Relaxed surfaces of K2Si2O5 (P21/c)

Miller indices refer to the conventional cell with roughly a = 9.7 Å, b = 8.4 Å, c = 17.2 Å, beta = 124.4°. A slab's termination, or an adsorbate's site, needn't be the most stable one. Unless it was free, the lattice is the bulk crystal's, which may come from another functional.

A (001) slab (16 K, 40 O and 16 Si atoms), relaxed in r2SCAN:
72
Lattice="8.3764 0 0 0 9.7249 0 0 0 27.4259" pbc="T T F"
K 7.668 3.165 7.789
K 2.902 8.075 7.816
K 3.332 4.176 7.892
K 7.214 8.957 7.932
O 0.835 0.859 7.992
O 5.818 1.479 7.999
O 4.829 6.393 7.96
O 1.427 5.861 8.065
O 3.29 1.472 8.805
O 7.308 6.121 8.894
Si 4.857 1.188 9.195
Si 1.703 1.344 9.2
Si 5.701 6.022 9.203
Si 0.519 6.206 9.29
O 4.926 9.324 9.65
O 1.313 2.878 9.687
O 5.444 4.462 9.689
O 0.718 7.758 9.836
O 1.61 0.407 10.56
O 5.162 2.03 10.586
O 0.738 5.259 10.635
O 5.438 6.929 10.559
O 7.432 3.24 10.924
O 3.073 7.962 10.939
Si 4.684 8.337 10.946
Si 5.804 3.497 10.976
Si 0.648 3.643 10.987
Si 1.535 8.553 11.031
O 5.211 8.89 12.32
K 7.365 0.802 12.411
O 1.351 3.332 12.356
O 5.274 3.998 12.369
K 3.04 5.539 12.436
O 0.863 8.424 12.446
K 7.313 6.55 12.514
K 3.4 1.513 12.596
K 4.977 8.212 14.83
K 1.063 3.175 14.912
O 7.513 1.301 14.98
K 5.336 4.186 14.99
K 1.011 8.923 15.015
O 3.165 0.835 15.105
O 3.102 5.727 15.057
O 7.025 6.393 15.07
Si 6.842 1.172 16.394
Si 7.728 6.082 16.439
Si 3.692 1.387 16.48
O 5.303 1.763 16.487
Si 2.573 6.228 16.45
O 0.944 6.485 16.502
O 7.639 4.466 16.791
O 3.215 7.695 16.84
O 2.938 2.796 16.867
O 6.766 9.318 16.866
O 7.658 1.967 17.59
O 2.933 5.263 17.737
O 7.063 6.846 17.739
O 3.451 0.401 17.776
Si 7.858 3.519 18.136
Si 2.675 3.702 18.223
Si 6.674 8.381 18.225
Si 3.52 8.537 18.231
O 1.068 3.604 18.532
O 5.086 8.253 18.621
O 6.949 3.864 19.361
O 2.558 8.246 19.427
O 7.541 8.866 19.434
K 1.162 0.768 19.494
O 3.547 3.332 19.466
K 5.045 5.549 19.534
K 5.475 1.649 19.61
K 0.708 6.56 19.637

A (11-1) slab (32 K, 80 O and 32 Si atoms), relaxed in r2SCAN with the first 52 atoms held:
144
Lattice="12.835 0 0 0.0161 14.197 0 0 0 28.9846" pbc="T T F"
Si 0.037 4.427 12.338
O 8.954 11.118 12.256
O 5.537 3.144 12.539
Si 3.153 9.768 12.6
Si 9.885 9.8 12.603
Si 6.533 4.451 12.67
O 9.664 2.555 12.946
K 9.827 5.931 12.92
O 9.107 8.46 12.861
O 3.078 2.567 13.106
O 5.84 5.802 13.062
O 0.496 3.093 13.191
O 12.765 5.764 13.153
K 0.161 8.377 13.154
K 6.456 8.364 13.219
K 3.215 5.887 13.287
O 2.876 8.455 13.41
O 3.426 11.117 13.509
O 7.636 4.004 13.812
O 10.783 10.244 13.908
Si 1.789 2.645 14.114
Si 8.547 2.669 14.142
K 7.733 12.917 14.144
O 11.349 12.901 14.127
K 1.269 12.93 14.275
O 7.755 1.333 14.37
O 5.097 12.864 14.615
K 11.582 1.267 14.71
K 5.118 1.28 14.841
Si 4.305 11.528 14.843
O 1.503 1.296 14.858
Si 11.062 11.552 14.871
O 2.068 3.953 15.077
O 5.215 10.193 15.173
O 9.425 3.08 15.476
O 9.975 5.742 15.575
K 9.636 8.31 15.698
K 6.395 5.833 15.765
K 12.69 5.82 15.83
O 0.086 8.433 15.831
O 12.355 11.104 15.794
O 7.011 8.395 15.923
O 9.774 11.63 15.878
O 3.187 11.642 16.038
O 3.744 5.737 16.123
K 3.024 8.266 16.065
Si 6.319 9.746 16.315
Si 2.966 4.397 16.382
Si 9.698 4.429 16.384
O 7.314 11.053 16.446
Si 12.814 9.77 16.647
O 3.897 3.079 16.729
O 10.497 12.973 8.264
O 4.087 13.265 8.289
K 10.373 1.356 8.53
K 4.157 1.762 8.455
O 10.673 10.244 8.831
Si 9.965 11.671 8.86
Si 3.852 11.904 8.93
O 7.131 3.444 9.012
O 1.973 2.969 9.144
O 2.592 5.666 9.211
O 4.998 10.847 9.228
O 9.09 5.439 9.45
K 5.276 5.585 9.403
K 11.782 5.755 9.394
K 2.267 8.082 9.43
O 2.446 11.371 9.448
O 12.455 8.325 9.603
O 5.591 8.225 9.651
O 8.626 11.654 9.697
Si 8.226 4.176 9.898
Si 2.264 4.303 9.947
K 8.283 7.777 9.975
Si 11.8 9.686 9.966
O 12.773 11.01 10.105
Si 5.459 9.635 10.296
O 9.32 2.959 10.384
Si 1.381 11.429 10.747
K 1.161 1.254 10.864
K 7.034 1.315 10.928
O 6.895 10.156 10.921
O 3.612 4.024 10.974
O 4.283 1.371 11.057
O 11.274 1.376 11.112
O 1.033 4.566 11.063
Si 7.792 11.51 11.14
O 7.445 4.627 11.329
O 10.954 9.677 11.367
Si 10.462 2.673 11.518
O 4.409 9.734 11.544
O 1.373 12.815 11.479
O 7.035 12.821 11.521
K 11.384 13.084 11.596
O 11.398 4.024 11.678
O 1.832 10.146 11.67
Si 4.107 2.734 11.83
K 4.44 13.199 11.997
K 8.411 0.998 16.988
Si 8.745 11.463 17.155
O 11.019 4.051 17.315
O 1.453 10.173 17.307
K 1.467 1.113 17.388
O 8.442 4.463 17.441
O 5.816 1.376 17.463
O 11.478 1.382 17.506
Si 2.39 11.524 17.467
O 1.897 4.52 17.618
O 5.406 9.57 17.656
Si 5.059 2.687 17.844
O 11.818 9.631 17.921
O 1.577 12.821 17.873
O 8.568 12.826 17.928
O 9.239 10.173 18.01
O 5.956 4.041 18.063
K 5.817 12.882 18.056
K 11.69 12.943 18.121
Si 11.47 2.768 18.237
O 3.531 11.238 18.6
Si 7.392 4.562 18.688
O 0.078 3.187 18.88
Si 1.051 4.511 19.018
K 4.568 6.42 19.009
Si 10.587 9.894 19.038
Si 4.625 10.021 19.087
O 4.225 2.543 19.287
O 7.26 5.972 19.334
O 0.396 5.872 19.382
O 10.405 2.826 19.537
O 3.761 8.758 19.535
K 10.584 6.115 19.555
K 1.069 8.443 19.591
K 7.575 8.612 19.582
O 7.853 3.35 19.757
O 10.259 8.531 19.774
O 10.878 11.228 19.841
O 5.721 10.753 19.973
Si 8.999 2.293 20.054
Si 2.887 2.526 20.125
O 2.178 3.953 20.154
K 8.694 12.435 20.53
K 2.478 12.841 20.454
O 8.764 0.932 20.696
O 2.354 1.224 20.721

A (21-2) slab (48 K, 120 O and 48 Si atoms), relaxed in r2SCAN with the first 102 atoms held:
216
Lattice="14.197 0 0 -0.0146 19.3709 0 0 0 30.2443" pbc="T T F"
K 5.82 0.582 12.131
O 3.941 17.613 12.145
O 8.433 0.366 12.207
O 4.54 5.128 12.218
Si 9.796 9.423 12.367
O 8.456 10.242 12.357
K 5.928 9.577 12.649
O 2.551 9.736 12.622
O 12.855 14.61 12.698
Si 11.518 15.431 12.654
O 12.832 5.148 12.788
O 3.998 11.937 12.775
Si 9.77 0.736 12.942
K 1.271 14.651 12.923
O 4.022 2.663 12.986
O 10.175 4.581 13.053
Si 4.427 6.508 13.097
K 12.911 11.964 13.116
O 1.365 2.096 13.251
O 1.327 12.006 13.341
O 10.185 14.678 13.265
Si 2.664 11.184 13.385
O 11.631 16.879 13.417
K 8.254 17.038 13.39
O 5.726 16.374 13.682
Si 4.386 17.192 13.672
O 9.657 2.117 13.821
O 5.764 6.878 13.832
K 8.377 6.662 13.908
O 10.242 9.002 13.894
K 13.034 2.172 13.972
Si 2.705 2.493 13.967
O 3.093 6.352 14.054
O 10.168 18.957 14.051
K 5.825 13.753 14.213
O 12.9 8.543 14.285
O 3.069 16.425 14.306
K 1.201 18.776 14.293
Si 9.772 3.656 14.364
Si 11.516 18.114 14.485
O 4.521 18.624 14.458
O 8.389 13.224 14.562
O 12.83 18.961 14.607
Si 9.738 14.009 14.706
O 2.57 3.885 14.82
K 1.266 8.501 14.917
Si 11.55 9.056 14.895
O 3.077 10.791 14.933
K 5.891 3.818 15.034
O 8.458 4.182 15.039
O 3.15 1.376 15.089
O 5.739 10.307 15.206
K 8.306 10.671 15.21
O 11.047 13.113 15.155
O 11.121 3.697 15.312
Si 2.647 5.433 15.35
K 12.931 5.988 15.328
O 11.627 10.603 15.424
Si 4.459 0.48 15.539
O 1.353 14.899 15.638
O 5.809 1.264 15.682
O 9.662 15.236 15.787
Si 2.666 15.745 15.76
Si 4.425 10.833 15.88
O 11.114 17.434 15.939
K 8.372 0.736 16.032
O 1.297 5.946 15.959
K 12.982 15.083 15.952
O 11.104 8.137 16.191
O 4.015 14.902 16.194
K 5.82 7.826 16.337
Si 11.492 11.995 16.278
K 1.163 12.317 16.272
O 3.955 5.487 16.351
O 8.433 7.611 16.412
O 4.54 12.372 16.424
Si 9.796 16.667 16.572
O 8.456 17.486 16.562
O 2.551 16.981 16.827
O 12.87 2.483 16.903
Si 11.533 3.305 16.859
K 5.928 16.821 16.854
O 12.832 12.392 16.994
O 3.998 19.182 16.98
K 1.286 2.524 17.128
Si 9.77 7.98 17.147
O 4.022 9.907 17.192
O 10.175 11.826 17.258
Si 4.427 13.753 17.302
K 12.911 19.209 17.322
O 10.199 2.551 17.47
O 1.365 9.34 17.456
O 1.327 19.25 17.546
O 11.646 4.752 17.623
K 8.269 4.911 17.596
Si 2.664 18.428 17.59
O 5.741 4.247 17.888
Si 4.401 5.066 17.877
O 9.657 9.361 18.026
O 5.764 14.122 18.037
K 8.377 13.907 18.113
O 10.242 16.246 18.099
O 8.326 12.9 8.275
O 10.662 14.529 8.775
O 10.215 7.494 9.081
O 12.931 7.997 9.07
Si 11.473 8.466 9.057
O 11.045 10.003 9.1
K 8.056 10.443 9.096
Si 9.449 13.461 9.193
O 1.639 14.259 9.226
K 0.691 6.272 9.302
K 6.338 14.744 9.251
O 9.71 17.121 9.348
K 8.691 0.006 9.467
O 5.632 9.58 9.533
O 10.199 1.921 9.697
K 13.22 14.396 9.761
O 3.836 16.127 9.786
Si 4.24 10.101 9.879
Si 10.068 15.703 9.856
K 5.915 5.67 9.967
O 12.886 1.253 10.126
O 2.967 9.163 10.101
K 1.118 11.791 10.107
O 10.12 12.224 10.093
O 2.737 18.724 10.077
O 3.863 11.616 10.169
Si 2.603 15.061 10.16
Si 11.343 11.163 10.308
O 12.781 11.772 10.319
O 8.849 14.627 10.286
K 1.36 1.503 10.425
O 8.358 6.002 10.428
Si 9.732 6.72 10.526
Si 11.492 1.833 10.606
K 12.326 18.233 10.588
O 2.91 3.721 10.727
Si 3.106 17.377 10.74
O 5.639 3.123 10.942
O 11.043 5.844 10.941
K 8.367 3.311 10.974
O 11.157 15.781 11.086
O 1.863 16.263 11.073
O 3.274 13.948 11.227
O 11.733 3.304 11.342
O 5.855 13.076 11.266
Si 4.339 12.742 11.372
O 1.337 7.552 11.485
Si 4.251 3.59 11.574
O 9.772 8.007 11.559
Si 2.612 8.443 11.612
O 11.052 10.294 11.69
K 12.984 7.7 11.93
O 11.082 0.866 11.982
O 4.011 7.695 11.991
Si 11.507 4.703 12.059
K 8.273 12.786 12.059
K 1.183 4.799 12.38
K 13.014 9.689 17.864
K 5.924 1.703 18.185
Si 2.69 9.785 18.185
K 1.213 6.789 18.314
O 10.186 6.794 18.253
O 3.115 13.623 18.262
O 3.145 4.195 18.554
Si 11.585 6.045 18.633
O 4.425 6.482 18.685
Si 9.946 10.898 18.671
O 12.86 6.937 18.759
Si 9.858 1.747 18.872
O 2.464 11.185 18.902
O 10.923 0.541 19.018
O 8.342 1.412 18.978
O 12.319 17.597 19.172
O 3.025 18.079 19.158
O 3.154 8.644 19.303
K 5.83 11.178 19.271
O 8.558 11.365 19.302
O 11.287 10.768 19.517
Si 11.077 16.482 19.505
Si 2.705 12.656 19.638
Si 4.465 7.769 19.718
K 1.857 15.627 19.656
O 5.839 8.487 19.816
K 12.837 12.985 19.819
O 1.416 2.717 19.925
Si 2.854 3.325 19.936
O 5.333 19.233 19.958
K 13.079 2.698 20.137
O 10.334 2.873 20.075
O 11.23 5.326 20.143
O 1.311 13.235 20.118
Si 11.58 18.798 20.085
O 4.077 2.264 20.151
O 11.446 15.136 20.167
K 8.282 8.818 20.278
Si 9.957 4.388 20.365
Si 4.115 18.156 20.389
K 0.977 0.093 20.484
O 3.998 12.568 20.547
O 10.347 17.732 20.458
O 8.565 4.909 20.711
K 5.506 14.483 20.777
K 13.506 8.216 20.942
O 4.473 16.739 20.896
O 12.558 0.23 21.018
K 7.844 19.116 20.993
Si 4.748 1.028 21.052
K 6.141 4.046 21.149
O 3.152 4.485 21.144
Si 2.724 6.023 21.187
O 1.266 6.492 21.174
O 3.982 6.994 21.163
O 3.521 19.33 21.47
O 5.871 1.589 21.969

A (21-2) slab (80 K, 200 O and 80 Si atoms), relaxed in r2SCAN with the first 102 atoms held:
360
Lattice="14.197 0 0 -0.0146 19.3709 0 0 0 38.6548" pbc="T T F"
K 5.82 7.826 16.337
O 3.955 5.487 16.351
O 8.433 7.611 16.412
O 4.54 12.372 16.424
Si 9.796 16.667 16.572
O 8.456 17.486 16.562
O 2.551 16.981 16.827
O 12.87 2.483 16.903
Si 11.533 3.305 16.859
K 5.928 16.821 16.854
O 12.832 12.392 16.994
O 3.998 19.182 16.98
K 1.286 2.524 17.128
Si 9.77 7.98 17.147
O 4.022 9.907 17.192
O 10.175 11.826 17.258
Si 4.427 13.753 17.302
K 12.911 19.209 17.322
O 10.199 2.551 17.47
O 1.365 9.34 17.456
O 1.327 19.25 17.546
O 11.646 4.752 17.623
K 8.269 4.911 17.596
Si 2.664 18.428 17.59
O 5.741 4.247 17.888
Si 4.401 5.066 17.877
O 9.657 9.361 18.026
O 5.764 14.122 18.037
K 8.377 13.907 18.113
O 10.242 16.246 18.099
K 13.034 9.416 18.178
Si 2.705 9.737 18.172
O 10.182 6.831 18.256
O 3.093 13.596 18.259
K 5.84 1.626 18.418
O 3.083 4.299 18.511
K 1.215 6.65 18.498
O 12.9 15.787 18.49
Si 9.772 10.9 18.569
Si 11.531 5.988 18.69
O 4.535 6.497 18.663
O 8.403 1.098 18.768
O 12.844 6.834 18.812
Si 9.753 1.882 18.911
O 2.57 11.13 19.025
K 1.266 15.745 19.122
Si 11.55 16.3 19.1
O 3.077 18.036 19.138
K 5.891 11.062 19.239
O 8.458 11.426 19.244
O 3.15 8.62 19.294
O 11.061 0.986 19.36
O 5.739 17.551 19.411
K 8.306 17.915 19.415
O 11.121 10.942 19.517
K 12.931 13.232 19.533
Si 2.647 12.677 19.555
O 11.627 17.848 19.63
Si 4.459 7.724 19.744
O 1.367 2.772 19.843
O 5.809 8.509 19.887
O 9.676 3.109 19.992
Si 2.681 3.619 19.965
O 11.128 5.308 20.144
Si 4.425 18.077 20.085
K 12.996 2.957 20.157
K 8.372 7.98 20.237
O 1.297 13.19 20.165
O 4.029 2.776 20.399
O 11.104 15.381 20.396
K 1.178 0.19 20.477
K 5.82 15.071 20.542
Si 11.492 19.24 20.483
O 4.555 0.246 20.629
O 3.955 12.731 20.556
O 8.433 14.855 20.618
Si 9.811 4.541 20.777
O 8.471 5.359 20.767
O 2.566 4.854 21.032
K 5.943 4.695 21.059
O 12.87 9.727 21.108
Si 11.533 10.549 21.065
O 12.847 0.266 21.199
O 4.012 7.055 21.185
K 1.286 9.768 21.333
Si 9.77 15.224 21.353
O 4.022 17.151 21.397
Si 4.442 1.626 21.507
K 12.926 7.082 21.527
O 10.175 19.07 21.463
O 10.199 9.796 21.675
O 1.365 16.585 21.661
Si 2.679 6.302 21.795
O 1.342 7.123 21.752
O 11.646 11.997 21.828
K 8.269 12.156 21.801
O 5.741 11.491 22.093
Si 4.401 12.31 22.083
O 5.778 1.996 22.242
O 9.657 16.605 22.231
K 8.392 1.78 22.318
O 10.256 4.12 22.304
O 7.992 13.167 8.522
O 10.409 14.722 8.761
O 10.103 7.496 8.984
K 7.817 10.596 9.107
K 13.03 14.431 9.12
O 10.691 10.175 9.261
Si 9.217 13.698 9.321
O 1.363 14.411 9.334
O 12.671 8.348 9.547
Si 11.155 8.64 9.541
K 6.186 14.926 9.48
K 9.012 0.26 9.58
K 13.837 6.12 9.608
O 9.969 17.327 9.717
O 4.011 11.942 9.838
O 3.685 16.043 9.818
O 10.309 2.401 9.935
K 1.023 11.792 9.897
Si 10.114 15.815 10.03
O 12.632 12.025 10.088
O 12.933 1.403 10.229
K 5.799 6.02 10.191
O 9.949 12.464 10.153
O 2.977 9.446 10.344
Si 11.203 11.419 10.265
Si 2.388 15.093 10.288
O 5.669 9.86 10.387
O 2.996 18.756 10.432
K 1.456 1.547 10.548
Si 9.741 6.796 10.457
Si 4.243 10.442 10.478
O 8.787 14.874 10.478
Si 11.615 2.093 10.775
O 10.891 5.706 10.781
K 12.364 18.328 10.839
O 2.932 3.81 10.857
O 8.28 6.455 10.855
Si 3.212 17.293 10.901
O 5.657 3.207 10.972
O 11.339 15.53 11.107
K 8.294 3.536 11.161
O 1.381 7.389 11.166
O 10.401 8.307 11.167
Si 4.191 12.828 11.253
O 2.987 13.891 11.319
O 1.863 16.332 11.291
Si 2.576 8.317 11.533
O 5.609 13.33 11.642
O 12.08 3.467 11.652
Si 4.283 3.633 11.657
O 11.086 10.706 11.779
K 5.525 0.617 11.857
O 3.983 7.568 11.934
O 11.11 1.025 12.042
Si 11.562 4.935 12.101
K 13.344 8.283 12.129
O 3.838 11.317 12.121
K 8.122 12.651 12.132
O 4.291 17.23 12.147
O 8.444 0.352 12.226
Si 10.074 9.53 12.326
K 1.12 4.897 12.374
O 8.58 9.959 12.437
O 4.652 5.065 12.484
O 12.764 5.778 12.681
O 2.255 9.354 12.802
Si 11.468 15.47 12.751
Si 9.761 0.859 12.94
K 6.146 9.339 12.883
O 4.023 2.572 12.971
O 10.258 4.755 13.111
K 12.899 12.179 13.146
Si 4.405 6.509 13.16
O 1.387 11.881 13.185
K 1.14 14.606 13.171
O 12.805 14.803 13.223
O 11.269 17.038 13.226
O 1.362 1.989 13.33
Si 2.59 10.887 13.262
O 10.105 14.693 13.287
K 8.205 17.247 13.466
O 9.504 2.287 13.723
O 10.677 8.882 13.686
Si 4.447 17.154 13.77
K 12.994 2.008 13.905
K 8.338 6.704 13.864
O 5.696 7.015 13.902
Si 2.724 2.465 13.961
O 3.047 6.423 14.103
O 5.81 16.506 14.201
O 10.205 19.195 14.172
K 5.893 13.927 14.336
O 3.074 16.381 14.315
O 4.269 18.699 14.334
K 1.272 18.791 14.307
Si 9.781 3.769 14.353
Si 11.456 18.151 14.429
O 12.887 18.788 14.531
O 8.4 13.16 14.648
O 2.562 3.922 14.715
O 13.177 8.698 14.667
Si 9.717 14.015 14.738
O 3.259 10.792 14.756
K 5.907 3.733 14.918
O 8.492 4.335 15.05
Si 11.698 9.095 14.969
K 1.425 8.381 15.134
O 3.176 1.48 15.204
O 11.055 13.165 15.181
O 11.13 3.673 15.303
O 5.849 10.326 15.304
K 8.404 10.605 15.343
Si 2.645 5.415 15.355
K 12.923 6.008 15.36
O 11.512 10.662 15.373
Si 4.435 0.472 15.517
O 5.843 1.148 15.636
O 1.376 14.855 15.73
O 9.607 15.221 15.827
Si 2.676 15.733 15.782
Si 4.488 10.834 15.884
O 11.095 17.4 15.869
K 8.377 0.751 16.029
O 1.287 5.865 16.004
K 12.991 15.128 15.972
O 11.085 8.164 16.174
O 4.026 14.895 16.201
Si 11.481 12.03 16.28
K 1.18 12.269 16.316
K 13.017 16.708 22.339
Si 2.716 16.947 22.375
O 3.126 1.442 22.481
O 10.171 14.082 22.453
K 5.835 8.855 22.626
O 12.925 3.741 22.651
K 1.206 13.849 22.683
O 3.102 11.577 22.786
O 4.59 13.756 22.828
Si 9.709 18.143 22.771
Si 11.521 13.245 22.873
O 12.821 14.122 22.925
O 8.368 8.458 23.019
Si 9.777 9.135 23.138
K 1.289 3.598 23.295
Si 11.567 4.191 23.3
O 2.685 18.316 23.282
K 5.793 18.372 23.312
O 3.082 5.933 23.352
O 8.348 18.651 23.351
K 12.787 1.226 23.521
O 11.036 8.126 23.451
O 3.142 15.812 23.474
O 5.72 5.271 23.605
Si 2.514 0.512 23.685
K 8.304 5.873 23.737
O 11.65 5.685 23.94
Si 4.481 14.962 23.917
O 10.938 18.185 23.899
O 1.035 0.909 23.988
O 5.797 15.818 24.006
O 1.31 10.189 24.124
Si 2.741 10.827 24.226
Si 4.431 5.837 24.302
K 12.925 10.187 24.348
O 9.929 10.278 24.321
O 11.123 12.596 24.34
K 8.304 15.05 24.319
O 3.992 9.782 24.483
O 8.387 12.471 24.454
O 11.164 3.184 24.552
Si 11.488 7.141 24.693
K 1.217 7.599 24.749
O 8.516 2.591 24.753
K 5.874 2.902 24.791
O 4.707 7.32 24.931
Si 9.75 11.824 24.885
O 3.534 0.725 24.969
K 5.993 11.731 25.189
O 12.85 7.617 25.324
O 2.928 11.939 25.429
O 1.392 14.174 25.432
O 4.092 14.284 25.368
Si 11.607 18.09 25.393
Si 9.807 3.098 25.494
O 3.954 4.851 25.543
K 13.057 14.371 25.484
K 1.298 16.799 25.508
O 12.81 17.096 25.47
O 10.189 7.034 25.684
Si 4.451 8.747 25.715
K 8.066 0.267 25.772
O 11.956 0.252 25.853
Si 2.729 13.507 25.903
O 1.447 3.828 25.974
O 9.56 4.541 26.17
O 5.618 19.019 26.218
Si 4.138 0.076 26.329
K 13.091 4.709 26.281
O 5.767 9.254 26.429
K 0.868 1.323 26.526
O 9.906 11.748 26.508
K 6.075 16.326 26.523
O 10.359 17.66 26.534
Si 2.65 4.672 26.554
O 3.102 8.581 26.613
O 10.228 2.039 26.721
K 8.687 8.989 26.798
O 3.111 18.271 26.876
Si 9.928 5.974 26.998
O 2.132 6.14 27.003
O 8.588 15.648 27.013
Si 11.635 1.289 27.122
O 11.21 15.087 27.336
O 12.334 12.645 27.364
Si 10.006 16.15 27.401
O 3.811 1.299 27.488
O 12.831 2.218 27.489
K 5.917 6.07 27.493
O 2.858 13.448 27.548
O 8.554 6.399 27.683
O 5.931 3.152 27.8
O 11.279 5.796 27.798
K 1.833 10.65 27.816
Si 10.985 11.684 27.753
O 3.321 3.9 27.874
Si 2.597 7.514 27.88
K 12.756 8.059 28.107
Si 4.471 2.811 28.198
O 11.201 10.222 28.223
O 5.41 14.103 28.176
Si 9.954 18.535 28.177
O 11.235 0.16 28.311
O 8.528 19.118 28.268
O 1.279 8.203 28.426
Si 11.809 13.884 28.367
Si 2.995 17.558 28.39
K 8.413 3.587 28.464
O 4.249 16.513 28.502
Si 4.084 13.162 28.625
O 1.565 16.952 28.567
O 3.903 7.205 28.72
O 10.513 12.935 28.836
O 10.186 17.036 28.817
K 13.174 17.186 28.758
O 4.228 11.65 28.938
K 0.374 3.486 29.047
Si 3.056 0.966 29.114
O 1.54 1.258 29.108
K 5.199 9.347 29.075
K 8.011 14.051 29.175
O 12.834 14.566 29.321
Si 4.98 15.28 29.334
O 3.506 18.802 29.393
K 1.167 14.546 29.535
K 6.381 18.382 29.548
O 4.109 2.11 29.671
O 3.788 14.255 29.894
O 6.205 15.811 30.133

A (021) slab (48 K, 120 O and 48 Si atoms), relaxed in r2SCAN with the first 72 atoms held:
216
Lattice="9.7249 0 0 0.0426 29.6038 0 0 0 27.3315" pbc="T T F"
O 8.283 5.287 11.797
O 8.317 12.659 11.854
O 3.465 20.012 12.016
K 6.445 21.458 12.072
O 3.452 27.407 12.079
K 5.68 6.5 12.242
K 5.64 13.89 12.236
K 6.547 28.777 12.191
K 1.653 6.499 12.447
K 0.788 21.253 12.363
K 0.849 28.667 12.364
O 6.33 1.726 12.614
K 1.572 13.904 12.592
O 6.251 9.037 12.698
Si 6.27 17.83 12.836
O 0.989 16.45 12.897
Si 6.284 25.246 12.903
Si 1.11 2.949 13.021
O 0.966 23.801 12.96
Si 1.161 10.357 13.089
O 5.818 16.354 13.118
O 5.862 23.762 13.198
O 9.253 3.338 13.287
Si 8.349 4.716 13.333
O 9.287 10.705 13.339
O 1.378 1.441 13.358
Si 8.356 12.068 13.381
O 7.806 18.099 13.371
O 7.817 25.557 13.414
O 1.478 8.872 13.478
O 5.366 19.013 13.544
Si 3.784 19.484 13.532
O 6.813 4.199 13.637
O 6.824 11.529 13.642
O 5.353 26.413 13.607
Si 3.755 26.842 13.585
Si 6.012 2.762 13.746
O 4.414 3.19 13.725
O 2.944 18.075 13.689
O 2.954 25.405 13.695
Si 5.983 10.12 13.799
O 4.402 10.591 13.787
O 1.951 4.047 13.918
O 8.289 20.732 13.854
O 1.961 11.504 13.96
Si 1.411 17.536 13.95
O 0.48 18.899 13.992
Si 1.418 24.888 13.998
O 0.514 26.266 14.045
O 8.39 28.163 13.973
O 3.905 5.841 14.134
O 3.95 13.25 14.214
Si 8.607 19.247 14.243
Si 8.657 26.655 14.311
Si 3.483 4.358 14.429
O 8.802 5.803 14.372
O 8.778 13.154 14.435
Si 3.498 11.774 14.496
O 3.516 20.567 14.634
K 8.196 15.7 14.74
O 3.438 27.878 14.718
K 8.114 23.105 14.885
K 8.918 0.937 14.968
K 8.979 8.351 14.969
K 3.22 0.827 15.141
K 4.128 15.714 15.095
K 4.088 23.104 15.089
O 6.315 2.197 15.252
K 3.323 8.146 15.26
O 6.302 9.592 15.316
O 1.45 16.945 15.478
O 1.485 24.317 15.534
O 3.539 6.495 8.027
K 5.947 7.61 8.139
O 3.489 13.91 8.101
K 6.008 14.985 8.15
K 1.153 7.625 8.302
K 1.115 15.014 8.383
O 9.607 19.884 8.401
K 5.923 22.188 8.445
O 9.672 27.239 8.386
K 1.137 0.219 8.454
K 6.012 29.577 8.518
K 1.285 22.431 8.661
O 6.205 17.341 8.765
O 6.1 24.572 8.913
O 0.793 2.594 9.084
O 5.793 2.464 9.15
O 0.766 9.938 9.174
Si 6.203 3.93 9.329
O 5.758 9.894 9.291
O 1.154 17.475 9.322
O 7.04 27.097 9.272
Si 3.649 5.783 9.423
Si 6.167 11.365 9.444
O 7.006 19.882 9.366
O 2.859 4.322 9.536
O 7.746 4.274 9.468
O 5.299 5.192 9.529
O 7.712 11.709 9.527
Si 3.59 13.175 9.487
Si 0.799 18.981 9.501
O 1.29 24.96 9.463
Si 8.536 27.677 9.546
O 2.848 11.684 9.551
O 5.258 12.628 9.633
Si 8.549 20.329 9.629
Si 0.891 26.464 9.553
O 8.152 6.942 9.658
Si 6.023 18.569 9.691
O 4.511 19.225 9.698
Si 6.004 25.877 9.74
O 8.241 14.366 9.754
O 2.028 20.01 9.849
O 4.506 26.569 9.764
O 8.452 29.226 9.84
Si 1.36 3.802 9.9
O 0.428 5.184 9.917
O 2.084 27.554 9.871
Si 1.357 11.156 9.957
O 0.434 12.54 9.954
O 8.614 21.853 10.041
O 3.899 21.831 10.101
Si 8.587 5.544 10.2
O 4.141 29.196 10.223
Si 8.612 12.936 10.263
Si 3.538 20.324 10.403
Si 3.611 27.735 10.469
O 3.503 6.682 10.724
O 9.346 19.299 10.682
O 9.393 26.804 10.692
K 8.422 1.978 10.805
O 3.37 14.06 10.79
K 8.344 9.248 10.86
K 3.249 16.722 10.964
K 8.75 16.663 11.002
K 3.931 1.995 11.149
K 3.387 24.158 11.11
K 8.834 24.212 11.071
K 3.854 9.308 11.151
O 6.336 18.245 11.265
O 6.356 25.672 11.331
O 1.463 3.354 11.49
O 1.506 10.734 11.549
O 8.262 18.87 15.783
O 8.305 26.25 15.842
O 3.412 3.932 16
O 3.432 11.358 16.067
K 6.381 5.445 16.222
K 5.913 20.296 16.18
K 5.836 27.609 16.182
K 0.934 5.391 16.26
K 1.017 12.941 16.33
K 6.519 12.882 16.367
O 6.398 15.544 16.542
K 1.423 20.356 16.472
K 1.345 27.626 16.526
O 0.374 2.8 16.639
O 0.421 10.304 16.649
O 6.264 22.922 16.608
Si 6.156 1.869 16.862
Si 6.229 9.28 16.929
O 5.627 0.408 17.109
Si 1.156 16.667 17.069
Si 1.181 24.06 17.131
O 5.869 7.773 17.23
O 1.153 7.751 17.291
O 9.333 17.064 17.377
Si 8.411 18.448 17.375
O 9.34 24.42 17.414
Si 8.407 25.802 17.432
O 1.315 0.378 17.492
O 7.684 2.05 17.461
O 7.739 9.593 17.483
O 5.261 3.034 17.568
Si 3.764 3.727 17.591
O 5.256 10.378 17.634
Si 3.744 11.035 17.641
O 1.527 15.238 17.578
Si 1.219 9.275 17.702
O 4.509 16.975 17.699
O 1.615 22.662 17.674
Si 1.232 1.927 17.785
Si 8.876 3.14 17.778
Si 8.968 10.622 17.831
Si 6.178 16.429 17.845
O 2.055 17.895 17.804
O 6.92 17.92 17.781
O 4.469 24.412 17.802
O 6.908 25.282 17.796
O 8.477 4.644 17.868
Si 3.601 18.239 17.887
Si 6.118 23.82 17.909
O 2.022 25.329 17.863
O 2.762 9.721 17.965
O 8.613 12.129 18.009
O 4.01 19.709 18.04
Si 3.564 25.674 18.002
O 2.727 2.507 18.06
O 9.002 19.666 18.158
O 8.974 27.01 18.247
O 3.975 27.14 18.181
O 3.668 5.032 18.418
O 3.563 12.263 18.566
K 8.483 7.173 18.671
K 3.756 0.027 18.814
O 0.096 2.364 18.946
K 3.844 7.416 18.887
O 0.16 9.72 18.93
K 8.652 14.59 18.948
K 8.63 29.385 18.877
K 8.615 21.979 19.03
K 3.759 14.619 19.182
O 6.279 15.694 19.231
K 3.82 21.994 19.193
O 6.228 23.109 19.305
